Relaxed structures from a DFT study of the etch step (*Si)SiCl3 + HCl(g) → *SiH + SiCl4(g) (HCl breaking the last Si-Si back bond; once the site has reacted with 2 HCl) on Si(100)-(2×1), with one Cl on each dimer atom

They can include metastable forms and reference structures, such as a clean host or a free molecule. Learned potentials proposed many of the starting structures, and made any amorphous part.

A slab (Cl10H18Si56), relaxed in r2SCAN+rVV10 with the first 32 atoms held:
84
Lattice="10.8715 0 0 0 10.8715 0 0 0 25" pbc="T T F"
H 0.805 0.805 6.004
H 6.24 0.804 6
H 1.913 1.913 6.004
H 7.35 1.914 6
H 3.523 3.523 6.004
H 8.958 3.522 6
H 4.63 4.63 6.004
H 10.068 4.632 6
H 0.804 6.24 6
H 6.241 6.241 6.004
H 1.914 7.35 6
H 7.348 7.348 6.004
H 3.522 8.958 6
H 8.959 8.959 6.004
H 4.632 10.068 6
H 10.066 10.066 6.004
Si 0 0 6.927
Si 5.436 0 6.927
Si 2.718 2.718 6.927
Si 8.154 2.718 6.927
Si 0 5.436 6.927
Si 5.436 5.436 6.927
Si 2.718 8.154 6.927
Si 8.154 8.154 6.927
Si 4.077 1.359 8.286
Si 9.513 1.359 8.286
Si 1.359 4.077 8.286
Si 6.795 4.077 8.286
Si 4.077 6.795 8.286
Si 9.513 6.795 8.286
Si 1.359 9.513 8.286
Si 6.795 9.513 8.286
Si 2.716 0.025 9.649
Si 8.135 0.013 9.641
Si 5.437 2.701 9.647
Si 8.199 5.404 9.629
Si 0.025 8.109 9.639
Si 5.421 8.172 9.634
Si 10.867 2.74 9.653
Si 2.686 5.453 9.65
Si 4.055 4.08 10.948
Si 6.834 6.79 10.89
Si 9.523 9.49 10.908
Si 1.376 1.42 11.004
Si 4.059 9.533 11.017
Si 6.791 1.365 11.055
Si 9.542 4.085 11.077
Si 1.33 6.759 11.098
Si 5.481 5.429 12.187
Si 8.182 8.12 12.246
Si 0.002 10.846 12.226
Si 8.177 2.718 12.426
Si 2.725 2.8 12.407
Si 2.699 8.181 12.389
Si 5.415 10.867 12.416
Si 10.85 5.412 12.573
Si 4.148 6.768 13.55
Si 6.807 9.41 13.634
Si 9.511 1.219 13.666
Si 4.033 1.38 13.741
Si 6.774 4.135 13.673
Si 1.283 9.54 13.706
Si 9.419 6.847 13.824
Si 1.311 3.974 13.964
H 3.297 5.703 14.127
Si 2.234 0.427 14.926
Si 5.858 7.666 14.873
Si 8.558 10.323 14.877
Si 0.404 1.998 14.966
Si 5.19 3.006 14.964
Si 7.537 5.957 14.953
Si 10.328 8.706 14.951
H 4.21 4.082 15.254
Si 1.737 4.929 16.11
Cl 2.636 6.725 16.477
Cl 10.675 5.217 16.698
Cl 5.914 2.332 16.755
Cl 5.444 8.299 16.784
Cl 8.016 10.66 16.826
Cl 2.768 10.779 16.845
Cl 10.605 1.964 16.917
Cl 7.604 5.503 16.965
Cl 10.705 8.552 16.966
Cl 2.608 3.609 17.404

A slab (Cl11H19Si56), relaxed in r2SCAN+rVV10 with the first 32 atoms held:
86
Lattice="10.8715 0 0 0 10.8715 0 0 0 27.5" pbc="T T F"
H 0.805 0.805 6.004
H 6.24 0.804 6
H 1.913 1.913 6.004
H 7.35 1.914 6
H 3.523 3.523 6.004
H 8.958 3.522 6
H 4.63 4.63 6.004
H 10.068 4.632 6
H 0.804 6.24 6
H 6.241 6.241 6.004
H 1.914 7.35 6
H 7.348 7.348 6.004
H 3.522 8.958 6
H 8.959 8.959 6.004
H 4.632 10.068 6
H 10.066 10.066 6.004
Si 0 0 6.927
Si 5.436 0 6.927
Si 2.718 2.718 6.927
Si 8.154 2.718 6.927
Si 0 5.436 6.927
Si 5.436 5.436 6.927
Si 2.718 8.154 6.927
Si 8.154 8.154 6.927
Si 4.077 1.359 8.286
Si 9.513 1.359 8.286
Si 1.359 4.077 8.286
Si 6.795 4.077 8.286
Si 4.077 6.795 8.286
Si 9.513 6.795 8.286
Si 1.359 9.513 8.286
Si 6.795 9.513 8.286
Si 2.717 0.025 9.649
Si 8.134 0.014 9.641
Si 5.437 2.701 9.647
Si 8.198 5.404 9.63
Si 0.025 8.108 9.637
Si 5.42 8.172 9.634
Si 10.867 2.74 9.653
Si 2.687 5.452 9.651
Si 6.831 6.789 10.891
Si 9.522 9.489 10.904
Si 1.377 1.42 11.004
Si 4.055 4.078 10.951
Si 4.062 9.536 11.016
Si 6.789 1.365 11.056
Si 9.543 4.084 11.078
Si 1.332 6.76 11.097
Si 5.479 5.429 12.192
Si 8.18 8.121 12.244
Si 0.001 10.846 12.22
Si 8.175 2.718 12.426
Si 2.726 2.798 12.411
Si 2.703 8.184 12.384
Si 5.415 10.868 12.42
Si 10.853 5.412 12.573
Si 4.146 6.772 13.551
Si 6.809 9.409 13.636
Si 9.511 1.217 13.66
Si 4.033 1.378 13.749
Si 6.774 4.135 13.676
Si 1.288 9.545 13.699
Si 9.417 6.843 13.817
Si 1.315 3.977 13.968
H 3.276 5.722 14.129
Si 2.228 0.428 14.934
Si 5.858 7.668 14.877
Si 10.333 8.701 14.933
Si 8.565 10.321 14.877
Si 0.4 2.003 14.958
Si 5.192 3.006 14.97
Si 7.538 5.959 14.957
H 4.217 4.084 15.264
Si 1.753 4.902 16.131
Cl 2.689 6.672 16.526
Cl 10.694 5.217 16.711
Cl 5.93 2.326 16.752
Cl 5.449 8.313 16.785
Cl 8.037 10.641 16.838
Cl 10.583 1.978 16.903
Cl 10.732 8.522 16.947
Cl 2.735 10.774 16.856
Cl 7.617 5.509 16.968
Cl 2.598 3.545 17.4
H 10.282 10.421 18.661
Cl 10.593 10.732 19.868

A slab (Cl11H19Si56), relaxed in r2SCAN+rVV10 with the first 32 atoms held:
86
Lattice="10.8715 0 0 0 10.8715 0 0 0 27.5" pbc="T T F"
H 0.805 0.805 6.004
H 6.24 0.804 6
H 1.913 1.913 6.004
H 7.35 1.914 6
H 3.523 3.523 6.004
H 8.958 3.522 6
H 4.63 4.63 6.004
H 10.068 4.632 6
H 0.804 6.24 6
H 6.241 6.241 6.004
H 1.914 7.35 6
H 7.348 7.348 6.004
H 3.522 8.958 6
H 8.959 8.959 6.004
H 4.632 10.068 6
H 10.066 10.066 6.004
Si 0 0 6.927
Si 5.436 0 6.927
Si 2.718 2.718 6.927
Si 8.154 2.718 6.927
Si 0 5.436 6.927
Si 5.436 5.436 6.927
Si 2.718 8.154 6.927
Si 8.154 8.154 6.927
Si 4.077 1.359 8.286
Si 9.513 1.359 8.286
Si 1.359 4.077 8.286
Si 6.795 4.077 8.286
Si 4.077 6.795 8.286
Si 9.513 6.795 8.286
Si 1.359 9.513 8.286
Si 6.795 9.513 8.286
Si 2.717 0.024 9.649
Si 8.135 0.014 9.641
Si 5.437 2.701 9.648
Si 8.199 5.404 9.628
Si 2.685 5.453 9.65
Si 0.025 8.11 9.639
Si 5.421 8.171 9.634
Si 10.867 2.74 9.653
Si 4.056 4.081 10.948
Si 6.835 6.79 10.891
Si 9.524 9.491 10.907
Si 1.377 1.42 11.004
Si 4.058 9.532 11.017
Si 6.793 1.365 11.054
Si 9.543 4.085 11.077
Si 1.331 6.759 11.097
Si 5.482 5.429 12.188
Si 8.182 8.121 12.246
Si 0.003 10.846 12.226
Si 8.179 2.718 12.425
Si 2.725 2.801 12.406
Si 2.699 8.18 12.389
Si 5.416 10.865 12.413
Si 10.849 5.414 12.573
Si 4.149 6.767 13.55
Si 6.808 9.41 13.634
Si 9.513 1.219 13.665
Si 4.035 1.378 13.734
Si 6.775 4.135 13.673
Si 1.282 9.536 13.707
Si 9.42 6.848 13.825
Si 1.313 3.978 13.965
H 3.295 5.705 14.125
Si 2.24 0.422 14.921
Si 5.858 7.667 14.875
Si 8.557 10.329 14.879
Si 0.414 1.996 14.957
Si 5.186 3.006 14.959
Si 7.537 5.958 14.952
Si 10.324 8.708 14.955
H 4.202 4.079 15.234
Si 1.734 4.939 16.11
Cl 2.612 6.749 16.46
Cl 10.669 5.21 16.703
Cl 5.893 2.343 16.759
Cl 5.448 8.295 16.787
Cl 8.015 10.69 16.823
Cl 2.774 10.778 16.839
Cl 10.647 1.939 16.924
Cl 7.595 5.498 16.966
Cl 10.69 8.553 16.972
Cl 2.623 3.637 17.406
H 8.559 2.953 18.312
Cl 8.197 2.757 19.526

A slab (Cl11H19Si56), relaxed in r2SCAN+rVV10 with the first 32 atoms held:
86
Lattice="10.8715 0 0 0 10.8715 0 0 0 27.5" pbc="T T F"
H 0.805 0.805 6.004
H 6.24 0.804 6
H 1.913 1.913 6.004
H 7.35 1.914 6
H 3.523 3.523 6.004
H 8.958 3.522 6
H 4.63 4.63 6.004
H 10.068 4.632 6
H 0.804 6.24 6
H 6.241 6.241 6.004
H 1.914 7.35 6
H 7.348 7.348 6.004
H 3.522 8.958 6
H 8.959 8.959 6.004
H 4.632 10.068 6
H 10.066 10.066 6.004
Si 0 0 6.927
Si 5.436 0 6.927
Si 2.718 2.718 6.927
Si 8.154 2.718 6.927
Si 0 5.436 6.927
Si 5.436 5.436 6.927
Si 2.718 8.154 6.927
Si 8.154 8.154 6.927
Si 4.077 1.359 8.286
Si 9.513 1.359 8.286
Si 1.359 4.077 8.286
Si 6.795 4.077 8.286
Si 4.077 6.795 8.286
Si 9.513 6.795 8.286
Si 1.359 9.513 8.286
Si 6.795 9.513 8.286
Si 2.716 0.025 9.649
Si 8.134 0.014 9.641
Si 5.437 2.701 9.647
Si 8.198 5.404 9.629
Si 0.025 8.109 9.638
Si 5.42 8.172 9.634
Si 10.867 2.74 9.653
Si 2.686 5.453 9.65
Si 6.832 6.789 10.891
Si 9.522 9.49 10.905
Si 1.377 1.42 11.004
Si 4.055 4.079 10.95
Si 4.06 9.535 11.017
Si 6.79 1.365 11.055
Si 9.543 4.084 11.077
Si 1.331 6.76 11.097
Si 5.48 5.429 12.19
Si 8.181 8.12 12.244
Si 0.001 10.846 12.222
Si 8.175 2.719 12.425
Si 2.726 2.799 12.41
Si 2.701 8.182 12.386
Si 5.414 10.868 12.419
Si 10.852 5.412 12.573
Si 4.147 6.77 13.551
Si 6.807 9.409 13.634
Si 9.511 1.219 13.661
Si 4.033 1.38 13.748
Si 6.774 4.136 13.675
Si 1.286 9.544 13.702
Si 9.417 6.844 13.819
Si 1.314 3.976 13.967
H 3.286 5.715 14.129
Si 2.23 0.428 14.933
Si 5.858 7.668 14.875
Si 10.331 8.702 14.938
Si 8.563 10.32 14.871
Si 0.401 2.002 14.961
Si 5.193 3.007 14.97
Si 7.537 5.959 14.957
H 4.218 4.085 15.265
Si 1.747 4.912 16.123
Cl 2.668 6.691 16.509
Cl 10.687 5.22 16.704
Cl 5.929 2.327 16.753
Cl 5.445 8.309 16.784
Cl 8.023 10.647 16.83
Cl 10.588 1.974 16.907
Cl 2.741 10.776 16.854
Cl 7.613 5.509 16.967
Cl 10.724 8.532 16.954
Cl 2.602 3.567 17.397
H 10.05 10.456 18.683
Cl 10.302 10.758 19.906

A slab (Cl7H19Si55), relaxed in r2SCAN+rVV10 with the first 32 atoms held:
81
Lattice="10.8715 0 0 0 10.8715 0 0 0 27.5" pbc="T T F"
H 0.805 0.805 6.004
H 6.24 0.804 6
H 1.913 1.913 6.004
H 7.35 1.914 6
H 3.523 3.523 6.004
H 8.958 3.522 6
H 4.63 4.63 6.004
H 10.068 4.632 6
H 0.804 6.24 6
H 6.241 6.241 6.004
H 1.914 7.35 6
H 7.348 7.348 6.004
H 3.522 8.958 6
H 8.959 8.959 6.004
H 4.632 10.068 6
H 10.066 10.066 6.004
Si 0 0 6.927
Si 5.436 0 6.927
Si 2.718 2.718 6.927
Si 8.154 2.718 6.927
Si 0 5.436 6.927
Si 5.436 5.436 6.927
Si 2.718 8.154 6.927
Si 8.154 8.154 6.927
Si 4.077 1.359 8.286
Si 9.513 1.359 8.286
Si 1.359 4.077 8.286
Si 6.795 4.077 8.286
Si 4.077 6.795 8.286
Si 9.513 6.795 8.286
Si 1.359 9.513 8.286
Si 6.795 9.513 8.286
Si 8.133 0.021 9.643
Si 5.458 2.696 9.646
Si 10.858 2.733 9.639
Si 8.161 5.418 9.646
Si 2.697 5.457 9.639
Si 0.024 8.129 9.643
Si 5.421 8.168 9.638
Si 2.736 10.865 9.646
Si 4.074 4.08 10.923
Si 6.776 6.786 10.95
Si 9.514 9.511 10.92
Si 1.367 1.378 10.951
Si 9.5 4.057 11.048
Si 4.096 9.525 11.048
Si 6.796 1.357 11.08
Si 1.364 6.789 11.074
Si 10.868 0.003 12.248
Si 8.15 8.158 12.248
Si 2.736 2.748 12.282
Si 5.406 5.418 12.281
Si 10.847 5.41 12.429
Si 2.744 8.178 12.429
Si 8.164 2.705 12.476
Si 5.448 10.861 12.476
Si 4.017 1.406 13.722
Si 1.32 3.963 13.71
Si 6.747 4.136 13.721
Si 4.19 6.833 13.71
Si 9.45 6.831 13.687
Si 1.322 9.574 13.687
Si 9.553 1.25 13.755
Si 6.902 9.47 13.756
H 2.099 4.749 14.698
H 3.403 6.052 14.695
Si 2.212 0.489 14.934
Si 0.468 2.166 14.938
Si 7.664 5.94 14.934
Si 5.986 7.684 14.939
Si 10.443 8.581 14.878
Si 5.213 2.94 15.032
Si 8.74 10.284 14.976
H 4.26 3.893 15.661
Cl 6.206 1.95 16.534
Cl 0.156 7.995 16.767
Cl 2.72 0.012 16.873
Cl 0.021 2.722 16.871
Cl 8.141 5.434 16.872
Cl 5.429 8.13 16.872
Cl 8.48 10.543 17.003
